Relaxed crystal structures

CaGe4O9 (C2), relaxed in r2SCAN+rVV10:
{"group": "C2", "cell": {"a": 7.18, "b": 11.074, "c": 4.708, "beta": 116.18}, "sites": [["Ca", "2a", 0, 0, 0], ["Ge", "2a", 0, 0.6854, 0], ["Ge", "2b", 0, 0.5103, 0.5], ["Ge", "4c", 0.2253, 0.2853, 0.3179], ["O", "2a", 0, 0.2285, 0], ["O", "4c", 0.1044, 0.8161, 0.8463], ["O", "4c", 0.1452, 0.5706, 0.8776], ["O", "4c", 0.2027, 0.4204, 0.4935], ["O", "4c", 0.2222, 0.6711, 0.4036]]}

CaCu2O2 (I41/amd), relaxed in r2SCAN+rVV10:
{"group": "I4_1/amd", "origin": 2, "cell": {"a": 5.198, "c": 9.5}, "sites": [["Ca", "4a", 0, 0.75, 0.125], ["Cu", "8d", 0, 0, 0.5], ["O", "8e", 0, 0.25, 0.1132]]}

CaCu2O2 (I41/amd), relaxed in PBE0:
{"group": "I4_1/amd", "origin": 2, "cell": {"a": 5.296, "c": 9.478}, "sites": [["Ca", "4a", 0, 0.75, 0.125], ["Cu", "8d", 0, 0, 0.5], ["O", "8e", 0, 0.25, 0.1144]]}

SrCa5O6 (C2/m), relaxed in r2SCAN+rVV10:
{"group": "C2/m", "cell": {"a": 5.935, "b": 10.281, "c": 5.93, "beta": 109.49}, "sites": [["Sr", "2a", 0, 0, 0], ["Ca", "2d", 0, 0.5, 0.5], ["Ca", "4g", 0, 0.3334, 0], ["Ca", "4h", 0, 0.1681, 0.5], ["O", "4i", 0.2582, 0, 0.7434], ["O", "8j", 0.2433, 0.3281, 0.7461]]}
